Relaxed structures: F-43m AlSb(110) on Im-3 IrAs3(110)

2 cells of AlSb(110) on 1 of IrAs3(110), with [1-1-2] along [1-1-1]; the film is strained by −2.6% and −2.6% in the plane and +1.9% along its normal. The learned potential PET-MAD placed the film on the substrate, for up to three pairs of terminations. DFT then relaxed up to 6 Å on each side of the interface, with the rest of the substrate held and the rest of the film rigid, and the same atoms of each slab alone.

The strained slab of F-43m AlSb(110) alone (22 Al and 22 Sb atoms), relaxed in r2SCAN+rVV10:
44
Lattice="7.3547 0 0 -2.4516 6.9341 0 0 0 35.84" pbc="T T F"
Sb 1.869 1.413 6.538
Sb 4.321 4.88 6.538
Al 4.148 2.402 7.352
Al -0.755 5.869 7.353
Al 0.898 2.098 8.936
Al 3.349 5.565 8.936
Sb 5.752 1.266 9.094
Sb 0.848 4.733 9.094
Sb 2.035 1.293 11.228
Sb 4.486 4.76 11.228
Al 4.533 2.126 11.291
Al -0.37 5.593 11.291
Sb 5.735 1.272 13.478
Al 0.869 2.114 13.478
Sb 0.832 4.739 13.478
Al 3.321 5.581 13.478
Sb 2.058 1.272 15.699
Al 4.546 2.114 15.7
Sb 4.51 4.739 15.699
Al -0.357 5.581 15.7
Sb 5.735 1.272 17.92
Al 0.869 2.114 17.921
Sb 0.832 4.739 17.92
Al 3.321 5.581 17.921
Sb 2.058 1.272 20.142
Al 4.546 2.114 20.142
Sb 4.51 4.739 20.142
Al -0.357 5.581 20.142
Sb 5.735 1.272 22.363
Al 0.869 2.114 22.363
Sb 0.832 4.739 22.363
Al 3.321 5.581 22.363
Al 4.529 2.127 24.549
Al -0.375 5.594 24.549
Sb 2.036 1.29 24.608
Sb 4.488 4.757 24.608
Sb 5.743 1.266 26.741
Sb 0.839 4.733 26.741
Al 0.893 2.095 26.907
Al 3.344 5.562 26.907
Al 4.122 2.401 28.46
Al -0.782 5.868 28.46
Sb 1.862 1.399 29.299
Sb 4.314 4.866 29.299

The interface (22 Al, 48 As, 16 Ir and 22 Sb atoms), relaxed in r2SCAN+rVV10:
108
Lattice="7.3547 0 0 -2.4516 6.9341 0 0 0 60.48" pbc="T T F"
Ir 3.681 5.108 6.508
As 1.724 3.835 6.573
As 3.158 1.511 7.29
As 4.76 3.237 7.332
As 0.355 4.961 8.17
As 0.091 1.532 8.27
As 3.431 6.472 8.401
Ir 3.649 0.026 9.266
Ir -1.178 3.45 9.281
As 1.409 0.552 10.103
As 4.884 5.376 10.124
As 4.877 1.761 10.478
As 0.047 3.671 11.364
As 1.456 5.69 11.353
As 3.445 2.765 12.208
As 6.362 0.702 12.293
Ir 1.226 1.734 12.251
Ir 3.677 5.2 12.251
As -1.458 4.722 13.165
As -0.035 6.735 13.165
As 4.938 1.709 14.037
As 0.993 2.915 14.382
As 2.486 5.026 14.382
Ir 3.677 0 15.253
Ir -1.226 3.467 15.253
As 2.417 1.908 16.125
As 3.91 4.019 16.125
As -0.035 5.225 16.47
As 4.938 0.199 17.342
As 6.362 2.212 17.342
As -1.458 6.232 18.213
Ir 1.226 1.734 18.256
As 1.458 4.169 18.298
Ir 3.677 5.2 18.256
As 3.445 1.255 19.17
As 4.869 3.268 19.17
As 0.035 5.176 20.042
As 0.035 1.559 20.387
As 3.445 6.382 20.387
Ir 3.677 0 21.258
Ir -1.226 3.467 21.258
As 1.458 0.552 22.13
As 4.869 5.375 22.13
As 4.869 1.758 22.475
As 0.035 3.666 23.347
As 1.458 5.679 23.347
As 3.445 2.765 24.218
As 6.362 0.702 24.303
Ir 1.226 1.734 24.261
Ir 3.677 5.2 24.261
As -1.449 4.707 25.154
As -0.035 6.735 25.161
As 4.934 1.72 26.047
As 1.028 2.902 26.422
As 2.501 5.015 26.413
Ir -1.182 3.471 27.243
Ir 3.656 0.026 27.266
As 3.987 4.067 28.13
As 2.392 1.93 28.242
As -0.323 5.426 28.314
As 4.866 6.406 29.027
As 5 0.356 29.27
As 6.454 2.428 29.529
Ir 1.184 1.421 30.255
Sb 0.586 6.753 31.204
Sb 5.079 3.726 31.527
Al -2.226 6.457 31.544
Al 2.505 2.825 31.623
Al -0.997 2.864 33.736
Al 1.453 6.414 33.749
Sb 6.397 0.236 33.82
Sb 1.469 3.781 33.863
Sb 2.704 0.281 35.98
Al 2.693 2.902 36.025
Sb 5.187 3.708 35.975
Al -2.219 6.331 36.02
Sb 6.393 0.269 38.213
Al -0.997 2.896 38.213
Sb 1.49 3.736 38.213
Al 1.454 6.363 38.213
Sb 2.716 0.269 40.434
Al 2.68 2.896 40.434
Sb 5.167 3.736 40.434
Al -2.223 6.363 40.434
Sb 6.393 0.269 42.655
Al -0.997 2.896 42.656
Sb 1.49 3.736 42.655
Al 1.454 6.363 42.656
Sb 2.716 0.269 44.876
Al 2.68 2.896 44.877
Sb 5.167 3.736 44.876
Al -2.223 6.363 44.877
Sb 6.393 0.269 47.098
Al -0.997 2.896 47.098
Sb 1.49 3.736 47.098
Al 1.454 6.363 47.098
Sb 2.74 0.254 49.342
Al 2.698 2.883 49.284
Sb 5.192 3.721 49.342
Al -2.205 6.35 49.284
Sb 6.385 0.274 51.476
Sb 1.482 3.741 51.476
Al -1.023 2.912 51.641
Al 1.429 6.379 51.641
Al 3.092 2.591 53.194
Al -1.811 6.058 53.194
Sb 2.901 0.127 54.033
Sb 5.353 3.594 54.033
